Computed properties of Na9TaV2Te12 (P3m1)

Na9TaV2Te12 was modelled from K3VTe4 (I-43m; itself a constructed crystal) by replacing K by Na, then replacing 33.3% of the V by Ta in an ordered pattern.

Our DFT code relaxed the cell in HSE06, with our DFT code's soft PAW datasets, plane waves to 420 eV, Gaussian smearing of 0.02 eV. A copy was also relaxed with r2SCAN (our DFT code).

Computing times, on virtual CPUs of a shared Intel Xeon server
Method | k-points | One run
HSE06 (our DFT code) | 3×2×2 | 3.4 min on 4 CPUs
r2SCAN (our DFT code) | 3×2×2 | 1.9 min on 2 CPUs
r2SCAN+D3(BJ)-ATM (our DFT code) | 3×2×2 | 46 s on 2 CPUs
v2-sregTM (VASP) | 3×2×2 | not given
B1WC (VASP) | 2×1×1 | not given
One run is the wall time to compute the 24-atom cell from scratch, at fixed geometry with those k-points, plus any analysis of its bands, orbitals and charges, which differs between methods.

A machine-learned potential finds that this structure, once disturbed, distorts and gains at least 6 meV per atom. Spin-orbit coupling is left out of the properties listed below, though the crystal holds Te.

Band gap (eV): HSE06 gives 1.01, r2SCAN gives 0.48
Formation energy (eV/atom): HSE06 gives −0.692, r2SCAN gives −0.744
Volume per atom (Å³): HSE06 gives 31.48, r2SCAN gives 31.52

In HSE06 the gap is direct in this ordered cell. PBEsol in our DFT code disagrees on the band gap, giving 0.18 eV. LDA in the program GPAW disagrees on the band gap, giving 0.22 eV. Local-orbital PBEsol in the program CP2K has no result, as it failed a test of convergence.

At 0 K, the machine-learned potential PET-MAD-S 1.6 finds it unstable, with imaginary vibration in a supercell of 48 atoms (down to 27i cm⁻¹).

The crystal is trigonal, P3m1 (No. 156), with a = 11.302 Å, c = 6.829 Å. Its sites are Na 3d (0.1662, 0.3324, 0.661), 3d (0.3361, 0.1681, 0.330), 3d (0.0035, 0.5017, 0.998); Ta 1a (0, 0, 0.996); V 1c (2/3, 1/3, 0.670), 1b (1/3, 2/3, 0.343); Te 1a (0, 0, 0.614), 1c (2/3, 1/3, 0.305), 1b (1/3, 2/3, 0.979), 3d (0.1263, 0.2526, 0.122), 3d (0.4257, 0.2129, 0.791), 3d (0.0918, 0.5459, 0.463).